Relaxed structures: amorphous SiO2/HfO2 with an oxide layer of 75% Tb and 25% Te

Each slab has the added oxide between SiO2 below and HfO2 above. Learned potentials melted, quenched and relaxed it. DFT then relaxed only its middle, for up to 12 steps.

A slab (Hf24O109Si24Tb6Te2), relaxed in r2SCAN:
165
Lattice="10.5 0 0 0 10.5 0 0 0 29" pbc="T T F"
O 0.797 4.043 5.045
O 8.543 4.627 5.021
O 10.306 6.548 5.043
O 1.223 1.496 5.052
O 3.434 2.932 5.336
O 5.775 4.204 5.282
O 0.224 9.252 5.38
Si 10.056 5 5.525
Si 1.808 2.898 5.661
Si 1.114 0.074 5.833
Si 7.151 4.893 5.845
O 6.842 6.506 5.877
O 2.092 7.518 5.873
Si 0.482 7.724 5.925
O 2.669 10.062 5.886
Si 4.738 3.371 6.239
O 4.549 8.046 6.183
Si 3.081 8.616 6.521
Si 5.918 7.465 6.814
O 5.706 2.26 7.009
O 0.391 0.531 7.201
O 10.038 4.964 7.156
O 1.788 3.089 7.298
O 7.397 4.171 7.291
O 6.677 8.809 7.296
O 8.363 1.619 7.386
O 4.088 4.281 7.435
O 0.072 7.45 7.5
Si 7.131 2.637 7.776
Si 9.507 0.617 8.009
O 5.611 6.534 8.106
O 2.691 8.867 8.086
O 8.942 9.605 8.113
Si 2.647 4.184 8.171
O 1.87 5.605 8.16
Si 0.286 5.98 8.181
Si 7.537 9.067 8.641
O 4.317 0.208 9.241
O 7.35 2.774 9.341
Si 2.929 9.877 9.326
O 9.764 1.117 9.51
O 7.464 7.627 9.492
O 6.87 10.319 9.494
O 1.734 0.365 9.646
Si 6.197 6.534 9.628
O 2.82 3.713 9.71
O 10.229 5.917 9.672
O 6.25 4.975 10.193
Si 5.575 0.447 10.265
Si 0.486 0.96 10.543
Si 6.58 3.373 10.601
O 5.192 7.295 10.671
O 3.064 8.907 10.665
O 5.587 2.01 10.784
O 0.828 2.479 10.963
Si 2.001 3.555 11.111
Si 0.065 5.967 11.275
Si 4.483 8.506 11.432
O 5.323 9.894 11.515
O 1.323 4.947 11.559
O 0.241 0.017 11.79
O 0.472 7.402 11.808
O 7.456 3.431 11.938
O 9.192 5.437 11.97
O 3.043 3.009 12.236
Tb 1.585 9.035 12.534
O 3.835 8.076 12.831
Si 8.46 4.318 12.871
O 2.689 0.555 13.56
Si 2.971 2.152 13.618
O 9.469 3.453 13.722
O 7.378 5.031 13.93
O 4.357 2.32 14.508
Si 3.661 7.702 14.463
O 2.015 7.968 14.61
O 1.948 2.909 14.66
O 4.081 6.19 14.681
O 4.471 8.824 15.249
O 9.544 6.235 15.328
Te 0.073 0.196 15.353
Tb 0.133 3.816 15.497
Tb 3.862 0.322 15.639
Tb 3.805 4.3 15.597
Te 7.628 5.758 15.665
O 9.66 1.724 15.954
Tb 0.683 7.215 16.271
O 9.493 9.494 16.282
Tb 7.284 2.222 16.43
O 5.943 4.375 16.38
O 1.811 5.175 16.393
O 1.684 10.433 16.352
O 8.578 4.269 16.455
O 5.799 0.587 16.637
O 3.753 3.523 17.931
O 3.629 0.788 18.109
O 7.799 0.923 18.138
O 0.263 3.48 18.095
O 0.496 8.565 18.117
O 0.186 6.007 18.23
O 7.364 5.965 18.238
O 3.827 8.813 18.159
O 7.306 8.835 18.19
O 3.845 5.979 18.261
O 0.301 0.628 18.404
O 7.289 3.399 18.357
Hf 5.567 9.93 18.357
Hf 2.042 4.719 18.453
Hf 5.546 4.664 18.507
Hf 9.129 9.864 18.467
Hf 9.042 4.625 18.629
Hf 2.061 9.949 18.576
Hf 3.767 2.09 19.655
Hf 3.858 7.37 19.733
Hf 7.306 7.363 19.736
Hf 7.364 1.995 19.815
Hf 0.312 2.073 19.759
Hf 0.354 7.309 19.801
O 2.067 3.201 19.875
O 5.454 3.185 19.922
O 9.12 8.429 19.915
O 5.634 0.647 20.014
O 5.574 8.442 19.952
O 2.101 8.464 20.03
O 9.102 3.187 20.058
O 2.109 0.683 20.223
O 2.021 5.911 20.152
O 5.621 5.922 20.182
O 9.072 5.908 20.234
O 9.042 0.619 20.252
O 0.32 1.8 21.872
O 3.827 1.796 21.866
O 7.332 1.796 21.867
O 7.331 7.049 21.875
O 0.33 7.052 21.88
O 3.836 7.051 21.872
O 0.328 4.526 22.07
O 3.831 4.523 22.057
O 7.33 4.521 22.066
O 0.326 9.771 22.072
O 3.827 9.771 22.066
O 7.33 9.768 22.068
Hf 5.579 0.385 22.349
Hf 2.076 0.388 22.355
Hf 9.076 0.388 22.356
Hf 2.081 5.642 22.356
Hf 5.581 5.64 22.354
Hf 9.078 5.641 22.362
Hf 3.829 3.053 23.448
Hf 7.327 3.049 23.453
Hf 0.327 3.053 23.456
Hf 0.328 8.304 23.466
Hf 3.829 8.302 23.459
Hf 7.328 8.301 23.462
O 2.076 1.761 23.823
O 5.579 1.757 23.818
O 9.074 1.758 23.829
O 2.087 7.01 23.831
O 5.58 7.007 23.832
O 9.077 7.009 23.838
O 2.082 4.201 23.878
O 5.575 4.199 23.879
O 9.076 4.2 23.886
O 2.078 9.453 23.886
O 5.578 9.451 23.882
O 9.076 9.452 23.89

A slab (Hf24O109Si24Tb6Te2), relaxed in r2SCAN:
165
Lattice="10.5 0 0 0 10.5 0 0 0 29" pbc="T T F"
O 4.267 8.167 5.015
O 4.216 2.88 5.144
O 5.078 5.465 5.069
O 3.462 0.288 5.258
O 1.594 2.156 5.538
O 9.48 2.924 5.456
O 6.843 3.628 5.508
Si 5.203 6.975 5.694
O 1.657 8.867 5.654
Si 3.172 1.799 5.815
Si 5.261 3.991 5.769
O 6.788 7.422 5.797
Si 3.259 9.254 5.766
O 10.28 0.239 5.891
O 8.656 5.58 5.978
O 9.494 8.159 6.027
Si 0.085 1.847 6.087
Si 8.335 3.964 6.082
Si 0.212 9.227 6.378
Si 8.275 7.118 6.459
O 4.516 6.729 7.134
O 3.715 9.208 7.336
O 3.427 1.845 7.426
O 4.916 3.97 7.381
O 0.013 2.103 7.688
O 8.313 3.641 7.663
O 0.502 9.185 7.996
O 8.092 7.309 8.079
Si 3.869 7.798 8.134
Si 4.4 2.756 8.354
Si 9.313 2.744 8.556
O 2.362 7.375 8.562
O 5.733 1.923 8.749
Si 1.103 8.284 9.161
O 8.324 1.7 9.31
Si 8.807 7.128 9.514
O 10.42 7.255 9.514
O 3.606 3.283 9.637
O 4.635 7.946 9.553
O 10.194 3.518 9.666
Si 6.834 1.617 9.948
O 7.983 8.297 10.237
O 1.154 9.483 10.302
O 8.639 5.76 10.351
O 6.79 0.111 10.614
Si 0.227 3.142 11.137
O 6.645 2.697 11.165
Si 3.201 2.965 11.168
Si 4.322 7.945 11.168
O 0.278 1.512 11.322
Si 7.753 9.476 11.257
O 3.138 1.338 11.41
O 1.751 3.62 11.435
Si 0.347 10.362 11.429
O 4.442 9.518 11.635
O 9.21 10.096 11.579
O 2.925 7.391 11.673
O 5.551 7.099 11.835
Si 9.177 5.624 11.901
O 9.757 4.075 12.088
O 4.331 3.566 12.158
Si 4.037 0.372 12.364
O 10.245 6.698 12.438
Si 5.748 2.817 12.548
O 7.818 5.936 12.747
O 7.397 8.676 12.694
O 5.31 1.26 12.835
O 0.831 9.733 12.809
Si 6.711 7.12 12.948
Tb 1.498 7.564 13.316
O 3.375 0.059 13.842
O 6.404 3.5 13.835
O 7.709 0.9 13.868
Tb 9.225 9.663 14.047
Te 8.696 2.374 14.352
O 6.229 6.858 14.452
O 10.093 1.074 14.746
O 0.408 8.578 15.009
O 1.203 5.754 15.071
O 5.612 9.308 15.12
Te 4.612 0.318 15.352
Tb 6.365 4.56 15.923
O 8.296 8.752 15.92
O 7.901 2.765 16.043
Tb 9.991 6.961 15.976
Tb 1.283 0.989 16.195
Hf 6.501 7.8 16.288
O 3.196 10.035 16.323
O 2.756 2.725 16.378
O 0.06 2.959 16.433
Hf 1.47 4.349 16.411
O 7.934 6.06 16.389
O 4.836 6.244 16.693
O 10.244 0.723 17.769
O 5.362 3.747 17.76
O 0.18 5.124 17.802
O 5.338 8.637 17.789
Hf 8.975 2.481 17.895
O 4.825 0.904 18.045
O 2.839 4.886 17.984
Si 3.855 6.263 18.029
O 10.193 7.696 18.022
O 7.635 0.994 18.148
O 2.853 7.613 18.176
Tb 8.789 9.563 18.215
O 2.299 0.881 18.311
O 7.936 4.258 18.305
O 7.515 7.67 18.256
Hf 3.711 2.611 18.361
Hf 3.631 9.66 18.435
Hf 8.767 6.074 18.634
O 4.912 6.176 19.3
O 10.303 2.727 19.452
Hf 0.805 0.852 19.647
Hf 6.218 0.896 19.649
Hf 6.276 4.186 19.615
Hf 1.039 4.541 19.691
Hf 1.003 7.814 19.662
Hf 6.092 7.972 19.68
O 10.306 9.601 19.832
O 4.962 2.617 19.98
O 2.308 2.863 19.967
O 2.265 9.507 20.038
O 4.91 9.666 20.01
O 7.367 6.054 20.145
O 10.146 6.11 20.087
O 7.442 9.612 20.075
O 7.481 2.586 20.151
O 2.181 6.141 20.193
O 1.073 0.877 21.773
O 6.323 0.874 21.774
O 1.073 4.375 21.775
O 6.32 4.376 21.775
O 1.073 7.876 21.773
O 6.323 7.871 21.773
O 3.601 0.876 21.974
O 8.853 0.873 21.973
O 3.601 4.378 21.974
O 8.851 4.37 21.974
O 3.602 7.876 21.972
O 8.851 7.873 21.971
Hf 2.49 2.627 22.258
Hf 7.74 2.621 22.259
Hf 2.49 6.127 22.259
Hf 7.74 6.122 22.258
Hf 2.49 9.625 22.258
Hf 7.741 9.624 22.258
Hf 5.076 0.874 23.361
Hf 10.329 0.871 23.361
Hf 5.075 4.376 23.362
Hf 10.327 4.37 23.361
Hf 5.078 7.874 23.36
Hf 10.326 7.872 23.36
O 1.124 2.623 23.731
O 6.371 2.623 23.73
O 1.124 6.125 23.732
O 6.375 6.127 23.733
O 1.124 9.623 23.731
O 6.373 9.627 23.73
O 3.93 2.628 23.786
O 9.183 2.621 23.786
O 3.933 6.128 23.785
O 9.184 6.122 23.783
O 3.932 9.624 23.785
O 9.183 9.622 23.785

A slab (Hf24O109Si24Tb6Te2), relaxed in r2SCAN:
165
Lattice="10.5 0 0 0 10.5 0 0 0 29" pbc="T T F"
O 6.141 0.869 5.108
O 4.824 8.987 5.229
O 6.362 3.542 5.335
O 5.346 5.989 5.287
O 8.602 1.873 5.395
O 3.577 0.885 5.729
Si 7.016 2.098 5.735
Si 4.957 0.007 5.836
O 0.947 1.643 5.869
O 10.083 3.88 5.858
O 9.335 6.486 5.919
Si 5.143 7.518 5.896
O 1.465 5.712 5.963
Si 9.977 2.309 6.204
Si 5.979 4.816 6.265
Si 10.425 5.354 6.415
O 6.708 7.78 6.377
Si 2.174 0.802 6.549
O 1.809 9.721 6.521
Si 7.979 6.825 6.795
O 3.753 7.246 6.759
O 7.331 5.355 6.984
Si 2.366 6.455 7.114
O 6.782 2.084 7.348
O 5.356 10.391 7.434
O 5.014 4.557 7.545
O 1.222 7.476 7.659
O 9.706 1.882 7.751
Si 1.21 9.049 7.868
O 10.347 5.186 8.03
O 2.41 1.189 8.145
O 8.545 7.534 8.114
O 10.334 9.829 8.144
Si 6.513 0.741 8.205
O 2.702 5.34 8.24
O 7.905 10.429 8.224
Si 9.359 0.531 8.585
Si 4.13 4.897 8.861
O 2.199 9.36 9.13
Si 10.314 4.47 9.468
Si 2.595 0.37 9.561
O 8.83 3.809 9.58
O 6.227 1.278 9.698
Si 8.182 7.539 9.713
O 0.749 3.177 9.755
O 4.636 6.036 9.927
O 4.12 3.748 10.008
O 9.557 0.993 10.111
O 6.87 8.425 10.087
O 3.999 0.333 10.327
O 7.794 6.084 10.406
O 9.582 7.967 10.429
Te 7.237 4.26 10.534
O 0.147 5.542 10.625
O 1.588 0.944 10.694
Si 0.298 1.9 10.668
Si 5.332 0.962 11.039
Si 4.41 4.948 11.188
Si 0.194 7.07 11.247
O 1.736 7.481 11.247
Si 6.149 8.61 11.566
O 4.615 8.005 11.668
O 6.077 10.225 11.834
O 5.825 4.922 12.001
O 5.19 2.157 12.056
O 10.36 2.364 12.139
O 8.227 4.102 12.154
O 3.27 4.79 12.272
Te 2.997 8.599 12.575
O 7.124 8.042 12.701
O 10.211 6.906 12.79
Si 9.286 3.144 13.085
Tb 1.551 5.384 13.496
Tb 8.293 6.196 13.467
Tb 4.442 3.344 13.825
O 10.047 4.356 13.799
O 2.709 7.253 13.782
O 4.274 9.425 13.924
O 8.383 2.186 13.967
Tb 7.061 9.676 14.583
O 3.68 1.46 14.656
O 2.493 3.948 14.765
O 7.718 7.704 15.137
Si 3.911 10.426 15.159
O 8.202 5.274 15.572
O 5.613 3.66 15.662
O 5.377 10.341 15.916
Tb 7.718 2.752 16.027
O 8.324 0.069 16.056
O 2.594 10.164 16.058
Tb 2.208 2.273 16.198
Si 7.403 6.555 16.23
O 5.851 6.344 16.485
Hf 5.211 4.661 17.395
O 3.327 3.678 17.513
O 0.784 1.25 17.648
O 6.48 1.806 17.602
O 0.334 3.91 17.655
O 8.111 6.905 17.651
O 3.643 1.217 17.822
O 8.915 2.112 17.78
O 0.276 9.287 17.809
O 7.331 4.289 17.865
O 3.671 6.121 17.915
O 0.375 6.406 17.925
Hf 9.08 10.463 17.93
Hf 5.482 0.143 18.009
Hf 9.21 5.117 18.224
Hf 2.129 10.208 18.168
Hf 1.945 5.078 18.308
O 4.115 9.153 18.31
O 7.095 9.489 18.321
Hf 0.162 2.417 19.267
Hf 7.335 2.644 19.289
O 5.347 3.696 19.278
Hf 3.693 2.496 19.422
Hf 3.757 7.517 19.376
Hf 7.484 7.804 19.418
Hf 0.27 7.852 19.369
O 2.041 8.77 19.59
O 9.116 8.969 19.612
O 1.946 3.602 19.675
O 9.109 3.775 19.716
O 2.042 1.028 19.85
O 9.044 1.082 19.848
O 5.65 6.86 19.755
O 5.49 1.1 19.851
O 2.043 6.319 19.901
O 9.048 6.398 19.854
O 0.299 2.296 21.509
O 3.793 2.299 21.507
O 7.301 2.296 21.506
O 0.298 7.545 21.504
O 3.793 7.548 21.504
O 7.301 7.546 21.501
O 0.304 5.018 21.7
O 3.801 5.022 21.699
O 7.303 5.02 21.694
O 0.302 10.269 21.699
O 3.801 10.273 21.698
O 7.302 10.271 21.7
Hf 2.051 0.89 21.991
Hf 5.552 0.888 21.99
Hf 9.053 0.887 21.991
Hf 2.051 6.139 21.99
Hf 5.553 6.137 21.985
Hf 9.054 6.137 21.987
Hf 0.302 3.552 23.093
Hf 3.801 3.555 23.09
Hf 7.303 3.554 23.087
Hf 0.301 8.801 23.089
Hf 3.8 8.804 23.088
Hf 7.302 8.8 23.087
O 2.05 2.263 23.463
O 5.551 2.263 23.458
O 9.052 2.26 23.462
O 2.054 4.705 23.52
O 5.554 4.703 23.514
O 9.051 4.703 23.516
O 2.049 7.512 23.459
O 5.551 7.511 23.453
O 9.051 7.509 23.456
O 2.053 9.954 23.518
O 5.551 9.952 23.517
O 9.052 9.95 23.518

A slab (Hf24O109Si24Tb6Te2), relaxed in r2SCAN:
165
Lattice="10.5 0 0 0 10.5 0 0 0 29" pbc="T T F"
O 1.266 4.502 5.031
O 0.423 7.21 5.14
O 9.204 5.132 5.208
O 2.024 1.841 5.357
O 6.231 4.824 5.396
O 1.295 9.807 5.424
O 7.524 7.031 5.465
O 6.347 9.361 5.546
Si 0.225 5.643 5.596
O 9.134 9.117 5.579
O 3.734 3.728 5.74
Si 7.704 5.474 5.803
Si 2.143 3.384 5.86
Si 0.193 8.676 5.864
O 3.873 10.435 5.948
Si 7.675 8.526 6.026
Si 2.305 0.413 6.09
Si 4.957 4.532 6.425
Si 5.14 9.681 6.621
O 4.251 5.845 7.063
O 0.579 5.734 7.19
O 1.551 3.405 7.402
O 7.866 5.01 7.351
O 4.654 8.32 7.361
O 0.396 8.59 7.456
O 5.615 3.677 7.642
O 2.048 0.667 7.674
O 7.579 8.41 7.652
O 5.914 10.472 7.823
O 7.849 2.363 8.091
Si 7.139 3.821 8.171
Si 4.088 7.032 8.15
Si 1.022 4.642 8.314
O 2.556 7.418 8.501
Si 7.001 9.549 8.646
Si 1.189 8.236 8.804
O 8.218 0.043 9.018
Si 1.71 0.579 9.233
O 10.229 4.637 9.308
O 2.257 4.87 9.388
O 0.251 1.214 9.471
Si 7.72 1.509 9.462
O 4.894 6.734 9.48
O 1.649 9.516 9.644
O 7.114 4.353 9.699
O 0.215 7.27 9.715
O 6.573 8.929 10.078
O 6.316 1.65 10.189
O 2.705 1.328 10.286
Si 10.231 5.878 10.397
O 8.713 1.994 10.725
Si 10.148 1.229 10.991
Si 2.333 4.973 11.025
O 8.751 5.974 11.046
Si 7.365 5.091 11.083
Si 4.773 6.798 11.085
O 0.85 5.448 11.517
O 6.104 6.011 11.538
O 3.402 6.079 11.52
O 9.956 10.3 11.649
Si 2.308 2.038 11.707
O 2.842 3.58 11.693
Si 6.387 8.932 11.708
O 0.702 2.13 11.846
O 4.886 8.246 11.799
Tb 6.868 2.039 12.235
O 7.404 4.169 12.384
O 6.651 10.364 12.433
O 7.434 8.055 12.584
O 2.979 1.217 12.932
Tb 8.786 9.828 13.324
O 8.774 1.804 13.519
Tb 7.73 6.186 13.985
Si 3.164 0.526 14.399
O 4.058 9.688 14.37
O 8.923 4.476 14.548
Si 8.475 2.951 14.634
O 9.026 7.889 14.636
O 6.811 2.554 14.76
O 1.112 2.833 14.971
Te 5.062 3.719 15.049
O 5.962 5.349 15.041
O 1.797 10.476 15.18
O 9.611 10.331 15.345
O 3.789 1.625 15.412
Tb 5.295 8.769 15.816
O 3.395 4.592 15.94
Te 1.52 4.324 15.97
O 7.006 10.184 16.014
O 8.827 2.509 16.203
O 7.1 7.414 16.334
Hf 8.811 8.837 16.304
Tb 0.212 1.319 16.407
O 3.448 7.489 16.409
Hf 2.226 9.098 16.629
O 5.482 3.028 16.819
Hf 7.147 1.463 16.883
O 0.308 8.214 16.918
O 4.033 9.897 17.326
O 1.69 3.165 17.514
Tb 3.688 1.672 17.603
O 1.604 0.226 17.854
O 8.769 0.504 17.9
O 5.384 5.522 18.068
O 1.769 5.733 18.15
O 8.965 5.727 18.154
Hf 7.074 6.746 18.214
O 5.75 0.985 18.284
Hf 3.678 6.698 18.267
O 8.441 8.293 18.453
Hf 0.095 7.012 18.583
O 5.446 8.038 18.715
O 2.381 8.224 18.741
O 7.19 3.277 19.238
O 3.664 3.208 19.376
Hf 5.295 9.944 19.432
O 0.021 3.252 19.52
Hf 1.784 4.191 19.539
Hf 5.428 4.213 19.614
Hf 8.939 9.954 19.595
Hf 8.871 4.295 19.655
Hf 1.673 9.87 19.693
O 0.055 8.557 19.812
O 3.548 0.257 20.045
O 3.624 5.696 20.088
O 7.083 5.723 20.108
O 0.077 0.535 20.165
O 0.15 5.7 20.163
O 7.091 10.495 20.177
O 1.845 4.46 21.755
O 5.348 4.452 21.758
O 8.844 4.455 21.755
O 1.839 9.706 21.754
O 5.346 9.703 21.76
O 8.836 9.706 21.758
O 1.843 6.983 21.94
O 5.342 6.977 21.948
O 8.84 6.98 21.945
O 1.845 1.73 21.956
O 5.345 1.727 21.963
O 8.843 1.731 21.959
Hf 0.092 0.616 22.244
Hf 0.091 5.865 22.233
Hf 3.59 5.863 22.238
Hf 7.092 5.861 22.238
Hf 3.593 0.616 22.25
Hf 7.094 0.613 22.251
Hf 1.845 3.202 23.34
Hf 5.346 3.198 23.345
Hf 8.846 3.201 23.343
Hf 1.841 8.447 23.334
Hf 5.343 8.444 23.338
Hf 8.841 8.445 23.337
O 0.094 4.491 23.706
O 3.592 4.49 23.71
O 7.097 4.489 23.713
O 0.088 9.736 23.709
O 3.587 9.734 23.712
O 7.09 9.733 23.718
O 7.096 2.048 23.779
O 0.096 2.05 23.771
O 3.594 2.05 23.777
O 0.092 7.295 23.76
O 3.589 7.295 23.764
O 7.091 7.293 23.765

A slab (Hf24O109Si24Tb6Te2), relaxed in r2SCAN:
165
Lattice="10.5 0 0 0 10.5 0 0 0 29" pbc="T T F"
O 4.432 2.27 5.027
O 1.666 3.479 5.144
O 6.175 0.134 5.312
O 7.003 2.709 5.445
O 9.395 3.806 5.371
O 8.606 9.774 5.696
Si 5.783 1.675 5.754
Si 3.135 2.977 5.76
O 7.207 5.324 5.987
O 6.801 7.912 5.969
O 0.163 8.031 6.019
Si 0.353 3.848 6.095
Si 7.929 3.869 6.098
Si 7.053 9.508 6.139
O 0.58 0.2 6.253
O 3.737 4.37 6.325
Si 10.016 9.482 6.436
O 2.503 6.864 6.472
O 0.433 5.36 6.712
O 2.725 1.775 6.766
Si 6.63 6.561 6.874
Si 0.928 6.899 6.925
Si 3.577 5.791 7.071
O 0.365 2.667 7.242
O 5.041 6.431 7.163
Si 1.262 1.297 7.255
O 5.627 1.62 7.389
O 8.175 3.65 7.684
O 6.676 9.743 7.711
O 9.646 9.429 8.004
O 7.392 6.573 8.319
Si 6.426 0.661 8.446
O 2.892 5.455 8.502
O 0.65 7.372 8.48
O 1.536 0.612 8.684
O 7.923 1.244 8.709
Si 8.125 2.802 9.051
Si 10.234 8.525 9.211
O 9.451 5.346 9.429
O 1.164 3.949 9.592
Si 2.698 4.398 9.685
Si 8.282 6.43 9.651
O 5.622 0.478 9.81
O 3.633 3.132 9.757
O 9.44 2.812 9.975
O 6.95 3.423 10.02
O 8.993 7.83 10.005
Si 1.77 10.458 10.147
Si 10.241 4.188 10.214
O 3.099 9.484 10.171
O 0.519 9.402 10.309
O 7.433 5.895 10.941
O 4.1 7.272 11.068
Si 6.706 4.462 11.237
O 2.726 5.057 11.239
O 1.991 1.003 11.325
Si 5.995 0.282 11.362
O 5.15 4.787 11.38
Si 3.771 8.799 11.461
O 7.582 0.314 11.72
Tb 3.41 2.534 11.81
O 10.241 4.523 11.793
Si 4.02 5.864 11.838
O 5.194 9.473 11.871
O 5.533 1.576 12.234
O 7.175 3.852 12.681
O 2.781 8.917 12.768
Hf 7.578 1.682 13.143
Si 10.487 3.735 13.188
O 1.449 3.085 13.263
O 4.119 6.087 13.399
O 9.301 2.651 13.458
O 4.093 2.96 13.944
O 10.173 4.945 14.314
Si 2.359 9.22 14.291
O 0.698 9.306 14.411
O 8.193 0.227 14.456
Tb 7.872 4.92 14.56
Te 9.504 8.463 14.747
O 2.88 0.114 14.969
O 6.398 1.935 15.07
Tb 2.248 2.294 15.136
Si 5.124 3.011 15.146
O 3.054 8.125 15.29
O 5.801 4.466 15.445
O 7.582 6.937 15.401
Tb 4.098 6.162 15.473
O 2.463 4.847 15.63
O 10.444 7.204 15.871
Hf 7.38 0.371 16.209
O 0.563 3.142 16.167
Hf 0.657 5.144 16.154
O 6.139 9.334 16.26
O 4.121 2.699 16.399
O 8.46 3.768 16.359
O 8.949 9.229 16.419
Tb 3.785 9.567 16.877
Hf 7.07 7.715 17.153
O 5.132 7.107 17.568
O 1.648 9.301 17.611
O 8.616 1.134 17.699
Te 7.151 3.519 17.681
O 1.704 6.554 17.692
O 5.132 0.883 17.839
O 2.048 1.306 17.846
O 7.042 5.415 17.94
Hf 0.233 7.953 17.888
Tb 10.425 2.675 18.136
O 8.796 7.259 18.138
O 10.36 4.908 18.167
Hf 3.675 2.512 18.381
O 4.939 4.05 18.848
O 7.102 9.387 18.832
O 2.092 3.703 18.894
O 8.366 3.622 19.154
O 3.674 9.47 19.178
Hf 5.272 5.916 19.305
O 10.36 9.365 19.347
Hf 1.77 10.455 19.332
Hf 1.732 5.537 19.422
Hf 8.768 5.678 19.398
Hf 8.696 0.092 19.49
Hf 5.433 10.437 19.542
O 0.019 1.32 19.918
O 3.461 6.478 19.939
O 7.029 1.214 20.038
O 3.611 1.371 20.018
O 7.01 6.634 20.041
O 0.068 6.659 19.957
O 1.779 0.157 21.613
O 5.281 0.161 21.613
O 8.787 0.156 21.613
O 1.778 5.407 21.614
O 5.277 5.409 21.612
O 8.787 5.408 21.613
O 1.779 2.685 21.809
O 5.275 2.688 21.806
O 8.776 2.685 21.811
O 1.775 7.935 21.812
O 5.275 7.936 21.809
O 8.773 7.934 21.811
Hf 0.027 1.572 22.096
Hf 3.526 1.573 22.096
Hf 7.025 1.575 22.097
Hf 0.024 6.822 22.099
Hf 3.524 6.824 22.098
Hf 7.023 6.824 22.099
Hf 1.778 4.158 23.198
Hf 5.276 4.159 23.196
Hf 8.779 4.159 23.197
Hf 1.776 9.409 23.198
Hf 5.276 9.41 23.198
Hf 8.776 9.408 23.198
O 0.028 0.202 23.571
O 3.526 0.204 23.569
O 7.028 0.204 23.567
O 0.028 3.012 23.62
O 3.528 3.013 23.622
O 7.024 3.014 23.622
O 0.029 5.453 23.573
O 3.526 5.455 23.571
O 7.027 5.453 23.568
O 0.023 8.262 23.623
O 3.527 8.264 23.623
O 7.022 8.262 23.625
